Relaxed structures: I41/amd HfSiO4(100) on P63/m Ba4Ta2O9(10-12)

3 cells of HfSiO4(100) on 1 of Ba4Ta2O9(10-12), with [001] along [1-210]; the film is strained by +1.8% and −0.9% in the plane and −0.2% along its normal. The learned potential PET-MAD placed the film on the substrate, for up to three pairs of terminations. DFT then relaxed up to 6 Å on each side of the interface, with the rest of the substrate held and the rest of the film rigid, and the same atoms of each slab alone.

The interface (40 Ba, 36 Hf, 234 O, 36 Si and 20 Ta atoms), relaxed in r2SCAN+rVV10:
366
Lattice="6.0694 0 0 0 19.4946 0 0 0 56" pbc="T T F"
O 4.5 13.931 7.021
O 1.426 13.905 7.261
Ba 5.959 11.847 7.398
O 2.521 4.77 7.634
O 3.032 11.537 7.736
Ba 0.054 4.116 7.9
Ta 3.052 13.55 8.093
Ba 6.067 14.868 9.182
O 3.103 15.148 9.221
O 4.731 5.743 9.328
O 4.849 10.043 9.298
O 4.273 2.997 9.434
Ta 3.057 4.817 9.398
Ba 0.118 7.956 9.396
O 4.564 12.77 9.502
Ba 3.032 17.584 9.537
Ta 3.229 10.985 9.662
O 1.551 3.26 9.752
O 1.829 12.606 9.761
O 1.95 9.626 9.995
O 2.658 0.627 10.117
O 1.849 6.119 10.059
Ba 0.109 0.886 10.276
O 0.983 17.024 10.756
Ta 3.06 2.307 10.963
Ba 0.125 11.456 11.326
O 3.339 4.318 11.523
O 3.597 11.309 11.521
O 4.389 17.189 11.546
Ba 0.031 4.678 11.727
Ba 3.094 14.105 11.7
O 5.83 14.657 11.907
O 4.569 1.749 11.958
Ba 3.017 7.457 11.991
O 5.707 7.683 11.978
O 1.679 2.214 12.281
Ta 6.044 16.646 12.345
O 0.415 18.24 13.302
O 1.214 12.793 13.437
O 1.459 15.666 13.603
Ba 3.035 17.966 13.608
O 1.169 6.045 13.8
Ta 0 7.841 13.849
O 1.63 8.801 13.783
Ba 0 1.244 13.913
Ba 3.035 10.991 13.913
O 4.439 13.181 14.043
Ta 0 14.141 13.976
O 4.9 15.937 14.026
Ba 3.035 4.017 14.218
O 4.61 6.316 14.223
O 4.855 9.189 14.389
O 5.654 3.742 14.524
O 4.249 0.058 15.351
Ta 0 5.339 15.452
Ba 3.035 14.709 15.693
O 0.415 14.316 15.815
O 0.29 7.408 15.929
O 1.405 0.446 15.957
Ba 3.035 7.535 16.126
Ba 0 17.282 16.126
O 1.63 4.876 16.296
O 2.745 17.409 16.324
O 2.619 10.501 16.438
Ba 0 10.108 16.559
Ta 3.035 19.478 16.8
O 4.855 5.264 16.902
O 3.45 1.58 17.728
O 4.249 15.628 17.864
Ba 0 1.306 18.035
O 4.494 18.501 18.029
O 4.204 8.88 18.227
O 4.665 11.636 18.209
Ba 3.035 4.078 18.34
Ta 3.035 10.676 18.276
Ba 0 13.826 18.34
Ta 3.035 16.976 18.403
O 1.405 16.016 18.47
O 1.866 18.771 18.452
Ba 0 6.851 18.645
O 1.576 9.151 18.65
O 1.82 12.024 18.815
O 2.619 6.576 18.951
O 1.214 2.892 19.777
Ta 3.035 8.173 19.879
Ba 0 17.543 20.12
O 3.45 17.15 20.241
O 4.439 3.28 20.383
O 3.325 10.243 20.355
Ba 3.035 0.622 20.553
Ba 0 10.369 20.553
O 4.665 7.711 20.722
O 5.779 0.748 20.75
O 5.654 13.336 20.864
Ba 3.035 12.942 20.986
Ta 0 2.818 21.227
O 1.82 8.099 21.328
O 0.415 4.415 22.155
O 1.214 18.462 22.29
O 1.459 1.841 22.456
Ba 3.035 4.14 22.461
O 1.63 14.47 22.636
O 1.169 11.714 22.653
Ta 0 13.51 22.703
Ta 0 0.315 22.83
Ba 0 6.913 22.766
Ba 3.035 16.66 22.766
O 4.9 2.111 22.879
O 4.439 18.85 22.896
Ba 3.035 9.686 23.071
O 4.61 11.985 23.076
O 4.855 14.858 23.242
O 5.654 9.411 23.377
O 3.839 6.2 23.97
Ta 6.065 10.982 24.352
O 0.351 0.415 24.687
Ba 3.063 0.779 24.718
O 0.245 12.995 24.738
Ba 2.992 13.314 24.753
Ba 0.03 3.518 24.886
Ba 0.008 16.654 24.857
O 2.492 17.595 25.019
O 2.771 3.915 25.124
O 1.144 6.373 25.052
O 1.628 10.468 25.181
Ta 2.945 6.022 25.611
O 4.922 10.733 25.86
O 3.383 7.677 26.461
O 1.664 15.554 26.613
O 4.459 2.292 26.672
O 4.478 5.12 26.723
Ta 2.962 17.016 26.717
O 4.694 17.892 26.661
O 4.148 15.163 26.877
O 1.531 2.374 26.984
Ba 5.958 7.314 26.95
O 2.602 12.677 27.106
Ta 3.03 3.458 27.17
O 1.937 5.154 27.314
Ba 2.91 10.165 27.296
Ba 5.94 12.732 27.465
Ba 0.028 0.428 27.595
O 1.958 18.151 27.748
Ta 2.9 14.227 28.245
Ba 6.023 4.106 28.54
Ba 5.952 16.457 28.504
O 1.185 14.263 28.796
O 3.341 3.232 29.132
O 3.937 13.021 29.356
O 3.414 15.808 29.393
O 1.116 9.32 30.139
O 0.189 6.141 30.182
O 0.103 19.046 30.209
O 0.927 2.68 30.292
O 0.249 12.373 30.269
O 0.996 16.056 30.566
Hf 2.888 2.86 31.142
O 2.482 0.788 31.194
O 4.839 8.132 31.242
Si 5.993 9.343 31.249
O 4.775 10.461 31.2
O 4.891 4.079 31.327
O 2.474 4.932 31.308
Si 1.348 6.132 31.327
O 2.523 7.29 31.313
Hf 4.473 12.628 31.307
Si 1.319 19.097 31.307
O 4.764 1.661 31.377
O 2.522 11.391 31.376
Si 1.367 12.575 31.405
Hf 2.885 15.846 31.383
O 2.515 17.965 31.389
Si 5.926 2.799 31.498
Hf 2.871 9.383 31.536
O 2.423 13.816 31.472
O 4.891 14.643 31.522
O 4.817 17.072 31.544
Hf 4.442 6.109 31.563
Hf 4.39 19.087 31.573
Si 5.93 15.874 31.671
O 0.327 6.142 32.626
O 0.902 9.35 32.592
O 0.34 19.165 32.635
O 0.899 2.869 32.711
O 0.342 12.552 32.683
O 0.887 15.853 32.891
O 3.331 2.893 33.446
O 4.002 6.133 33.512
O 3.329 9.331 33.5
O 4.021 12.577 33.48
O 3.353 15.871 33.515
O 4.005 19.155 33.529
O 1.833 0.835 34.734
O 5.507 1.671 34.718
Hf 1.402 2.863 34.708
Si 4.399 2.871 34.679
O 5.495 4.092 34.711
O 1.824 4.93 34.724
Si 2.913 6.129 34.744
Hf 5.98 6.103 34.737
O 1.83 7.337 34.713
O 5.5 8.143 34.705
Hf 1.348 9.391 34.718
Si 4.42 9.361 34.731
O 5.519 10.551 34.719
O 1.852 11.379 34.709
Si 2.943 12.601 34.695
Hf 5.946 12.641 34.692
O 1.836 13.791 34.739
Si 4.434 15.873 34.724
O 1.829 17.925 34.737
Hf 5.978 19.112 34.728
O 5.508 14.658 34.789
Hf 1.447 15.843 34.781
O 5.495 17.104 34.767
Si 2.914 19.12 34.75
O 3.338 2.87 35.932
O 4.012 6.119 35.932
O 3.338 9.369 35.932
O 4.012 12.617 35.932
O 3.338 15.867 35.932
O 4.012 19.116 35.932
O 0.977 2.869 36.783
O 0.304 6.12 36.783
O 0.977 9.368 36.783
O 0.304 12.618 36.783
O 0.977 15.866 36.783
O 0.304 19.116 36.783
O 2.496 0.817 37.993
O 4.854 1.676 37.993
Hf 2.919 2.87 37.993
Si 5.957 2.87 37.992
O 4.855 4.065 37.992
O 2.495 4.923 37.992
Si 1.394 6.12 37.993
Hf 4.432 6.119 37.992
O 2.496 7.315 37.993
O 4.854 8.174 37.993
Hf 2.919 9.368 37.993
Si 5.957 9.368 37.992
O 4.855 10.563 37.992
O 2.495 11.422 37.992
Si 1.394 12.618 37.993
Hf 4.432 12.617 37.992
O 2.496 13.813 37.993
O 4.854 14.672 37.993
Hf 2.919 15.867 37.993
Si 5.957 15.866 37.992
O 4.855 17.061 37.992
O 2.495 17.92 37.992
Si 1.394 19.116 37.993
Hf 4.432 19.116 37.992
O 0.977 2.87 39.202
O 0.304 6.12 39.202
O 0.977 9.368 39.202
O 0.304 12.618 39.202
O 0.977 15.866 39.202
O 0.304 19.116 39.202
O 3.338 2.871 40.053
O 4.012 6.119 40.053
O 3.338 9.369 40.053
O 4.012 12.617 40.053
O 3.338 15.867 40.053
O 4.012 19.115 40.053
O 1.821 0.816 41.263
O 5.53 1.674 41.263
Hf 1.397 2.87 41.263
Si 4.429 2.87 41.263
O 5.531 4.066 41.263
O 1.819 4.925 41.263
Si 2.922 6.119 41.263
Hf 5.954 6.119 41.263
O 1.821 7.314 41.263
O 5.53 8.173 41.263
Hf 1.397 9.368 41.263
Si 4.429 9.369 41.263
O 5.531 10.564 41.263
O 1.819 11.423 41.263
Si 2.922 12.617 41.263
Hf 5.954 12.617 41.263
O 1.821 13.812 41.263
O 5.53 14.671 41.263
Hf 1.397 15.867 41.263
Si 4.429 15.867 41.263
O 5.531 17.062 41.263
O 1.819 17.921 41.263
Si 2.922 19.116 41.263
Hf 5.954 19.116 41.263
O 3.338 2.87 42.472
O 4.012 6.119 42.472
O 3.338 9.369 42.472
O 4.012 12.617 42.472
O 3.338 15.867 42.472
O 4.012 19.116 42.472
O 0.977 2.869 43.323
O 0.304 6.12 43.324
O 0.977 9.368 43.323
O 0.304 12.618 43.324
O 0.977 15.866 43.323
O 0.304 19.116 43.324
O 2.475 0.826 44.529
O 4.874 1.665 44.528
Hf 2.941 2.871 44.54
Si 5.965 2.869 44.532
O 4.875 4.074 44.527
O 2.475 4.914 44.528
Si 1.385 6.119 44.533
Hf 4.409 6.119 44.54
O 2.475 7.324 44.529
O 4.874 8.163 44.528
Hf 2.941 9.369 44.54
Si 5.965 9.367 44.532
O 4.875 10.572 44.527
O 2.475 11.412 44.528
Si 1.385 12.617 44.533
Hf 4.409 12.617 44.54
O 2.475 13.823 44.529
O 4.874 14.661 44.528
Hf 2.941 15.867 44.54
Si 5.965 15.865 44.532
O 4.875 17.07 44.527
O 2.475 17.911 44.528
Si 1.385 19.115 44.533
Hf 4.409 19.116 44.54
O 0.998 2.871 45.742
O 0.281 6.118 45.741
O 0.998 9.369 45.742
O 0.281 12.616 45.741
O 0.998 15.867 45.742
O 0.281 19.114 45.741
O 3.406 2.871 46.578
O 3.946 6.118 46.578
O 3.406 9.369 46.578
O 3.946 12.616 46.578
O 3.406 15.867 46.578
O 3.946 19.114 46.578
Hf 1.484 2.869 47.75
Hf 1.484 9.367 47.75
Hf 1.484 15.866 47.75
Hf 5.864 6.119 47.75
Hf 5.864 12.617 47.75
Hf 5.864 19.115 47.75
O 1.788 0.796 47.93
O 5.562 1.693 47.932
Si 4.4 2.869 47.925
O 5.561 4.047 47.933
O 1.788 4.941 47.933
Si 2.949 6.117 47.924
O 1.788 7.294 47.93
O 5.562 8.192 47.932
Si 4.4 9.368 47.925
O 5.561 10.546 47.933
O 1.788 11.439 47.933
Si 2.949 12.616 47.924
O 1.788 13.793 47.93
O 5.562 14.69 47.932
Si 4.4 15.866 47.925
O 5.561 17.044 47.933
O 1.788 17.938 47.933
Si 2.949 19.114 47.924
O 3.187 2.869 48.971
O 4.161 6.12 48.972
O 3.187 9.367 48.971
O 4.161 12.619 48.972
O 3.187 15.865 48.971
O 4.161 19.117 48.972

The strained slab of I41/amd HfSiO4(100) alone (36 Hf, 144 O and 36 Si atoms), relaxed in r2SCAN+rVV10:
216
Lattice="6.0694 0 0 0 19.4946 0 0 0 32" pbc="T T F"
O 1.139 2.873 6.663
O 0.149 6.122 6.663
O 1.139 9.371 6.663
O 0.149 12.62 6.663
O 1.139 15.87 6.663
O 0.149 19.118 6.663
O 2.532 0.799 7.702
O 4.826 1.698 7.702
Si 5.989 2.873 7.708
O 4.826 4.048 7.702
O 2.532 4.947 7.702
Si 1.369 6.122 7.707
O 2.532 7.297 7.702
O 4.826 8.196 7.702
Si 5.989 9.371 7.707
O 4.826 10.546 7.702
O 2.533 11.445 7.702
Si 1.369 12.62 7.707
O 2.532 13.795 7.702
O 4.826 14.694 7.702
Si 5.989 15.869 7.707
O 4.826 17.044 7.702
O 2.532 17.944 7.702
Si 1.369 19.119 7.707
Hf 2.844 2.873 7.875
Hf 4.515 6.122 7.875
Hf 2.844 9.371 7.875
Hf 4.514 12.62 7.875
Hf 2.844 15.87 7.875
Hf 4.515 19.118 7.875
O 0.912 2.873 9.053
O 0.377 6.122 9.053
O 0.912 9.371 9.053
O 0.377 12.621 9.053
O 0.912 15.869 9.053
O 0.377 19.119 9.053
O 3.319 2.873 9.886
O 4.039 6.122 9.886
O 3.319 9.371 9.886
O 4.039 12.621 9.886
O 3.319 15.87 9.886
O 4.039 19.119 9.886
O 1.845 0.831 11.098
O 5.513 1.666 11.097
Hf 1.379 2.873 11.092
Si 4.423 2.873 11.095
O 5.513 4.08 11.097
O 1.845 4.915 11.098
Si 2.935 6.122 11.095
Hf 5.979 6.122 11.092
O 1.845 7.33 11.098
O 5.513 8.164 11.097
Hf 1.379 9.371 11.092
Si 4.423 9.372 11.095
O 5.513 10.579 11.097
O 1.845 11.413 11.098
Si 2.935 12.621 11.095
Hf 5.979 12.621 11.092
O 1.845 13.828 11.098
O 5.513 14.662 11.097
Hf 1.379 15.87 11.092
Si 4.423 15.87 11.095
O 5.513 17.077 11.097
O 1.845 17.912 11.098
Si 2.935 19.119 11.095
Hf 5.979 19.119 11.092
O 3.342 2.874 12.304
O 4.016 6.122 12.304
O 3.342 9.372 12.304
O 4.016 12.62 12.304
O 3.342 15.87 12.304
O 4.016 19.119 12.304
O 0.981 2.873 13.155
O 0.308 6.123 13.156
O 0.981 9.371 13.155
O 0.308 12.621 13.156
O 0.981 15.869 13.155
O 0.308 19.12 13.156
O 2.5 0.82 14.365
O 4.858 1.679 14.365
Hf 2.923 2.873 14.365
Si 5.961 2.873 14.365
O 4.859 4.068 14.365
O 2.499 4.927 14.365
Si 1.398 6.123 14.365
Hf 4.436 6.122 14.365
O 2.5 7.318 14.365
O 4.858 8.177 14.365
Hf 2.923 9.372 14.365
Si 5.961 9.371 14.365
O 4.859 10.566 14.365
O 2.499 11.425 14.365
Si 1.398 12.621 14.365
Hf 4.436 12.621 14.365
O 2.5 13.816 14.365
O 4.858 14.675 14.365
Hf 2.923 15.87 14.365
Si 5.961 15.87 14.365
O 4.859 17.065 14.365
O 2.499 17.923 14.365
Si 1.398 19.119 14.365
Hf 4.436 19.119 14.365
O 0.981 2.873 15.574
O 0.308 6.123 15.574
O 0.981 9.371 15.574
O 0.308 12.621 15.574
O 0.981 15.87 15.574
O 0.308 19.119 15.574
O 3.342 2.874 16.426
O 4.016 6.122 16.426
O 3.342 9.372 16.426
O 4.016 12.62 16.426
O 3.342 15.87 16.426
O 4.016 19.118 16.426
O 1.825 0.819 17.635
O 5.534 1.678 17.635
Hf 1.401 2.873 17.635
Si 4.433 2.874 17.635
O 5.535 4.069 17.636
O 1.823 4.928 17.636
Si 2.926 6.122 17.635
Hf 5.958 6.122 17.635
O 1.825 7.317 17.635
O 5.534 8.176 17.635
Hf 1.401 9.371 17.635
Si 4.433 9.372 17.635
O 5.535 10.567 17.636
O 1.823 11.426 17.636
Si 2.926 12.62 17.635
Hf 5.958 12.621 17.635
O 1.825 13.816 17.635
O 5.534 14.674 17.635
Hf 1.401 15.87 17.635
Si 4.433 15.87 17.635
O 5.535 17.065 17.636
O 1.823 17.925 17.636
Si 2.926 19.119 17.635
Hf 5.958 19.119 17.635
O 3.342 2.874 18.844
O 4.016 6.122 18.845
O 3.342 9.372 18.844
O 4.016 12.62 18.845
O 3.342 15.87 18.844
O 4.016 19.119 18.845
O 0.981 2.873 19.696
O 0.308 6.123 19.696
O 0.981 9.371 19.696
O 0.308 12.621 19.696
O 0.981 15.869 19.696
O 0.308 19.12 19.696
O 2.479 0.829 20.901
O 4.878 1.668 20.901
Hf 2.945 2.874 20.912
Si 5.969 2.872 20.905
O 4.879 4.077 20.899
O 2.479 4.917 20.9
Si 1.389 6.122 20.905
Hf 4.413 6.122 20.912
O 2.479 7.328 20.901
O 4.878 8.166 20.901
Hf 2.945 9.372 20.912
Si 5.969 9.37 20.905
O 4.879 10.575 20.899
O 2.479 11.416 20.9
Si 1.389 12.62 20.905
Hf 4.413 12.621 20.912
O 2.479 13.826 20.901
O 4.878 14.664 20.901
Hf 2.945 15.87 20.912
Si 5.969 15.869 20.905
O 4.879 17.074 20.899
O 2.479 17.914 20.9
Si 1.389 19.118 20.905
Hf 4.413 19.119 20.912
O 1.002 2.874 22.114
O 0.285 6.121 22.113
O 1.002 9.372 22.114
O 0.285 12.62 22.113
O 1.002 15.871 22.114
O 0.285 19.118 22.113
O 3.41 2.874 22.95
O 3.95 6.121 22.951
O 3.41 9.372 22.95
O 3.95 12.619 22.951
O 3.41 15.87 22.95
O 3.95 19.118 22.951
Hf 1.488 2.872 24.122
Hf 5.868 6.122 24.122
Hf 1.488 9.371 24.122
Hf 5.868 12.62 24.122
Hf 1.488 15.869 24.122
Hf 5.868 19.118 24.122
O 1.792 0.799 24.303
O 5.567 1.697 24.304
Si 4.404 2.873 24.297
O 5.565 4.051 24.306
O 1.792 4.944 24.305
Si 2.953 6.121 24.297
O 1.792 7.298 24.303
O 5.567 8.195 24.304
Si 4.404 9.371 24.297
O 5.565 10.549 24.306
O 1.792 11.443 24.305
Si 2.953 12.619 24.297
O 1.792 13.796 24.303
O 5.567 14.693 24.304
Si 4.404 15.869 24.297
O 5.565 17.047 24.306
O 1.792 17.941 24.305
Si 2.953 19.117 24.297
O 3.191 2.872 25.343
O 4.165 6.124 25.344
O 3.191 9.37 25.343
O 4.165 12.622 25.344
O 3.191 15.869 25.343
O 4.165 19.12 25.344
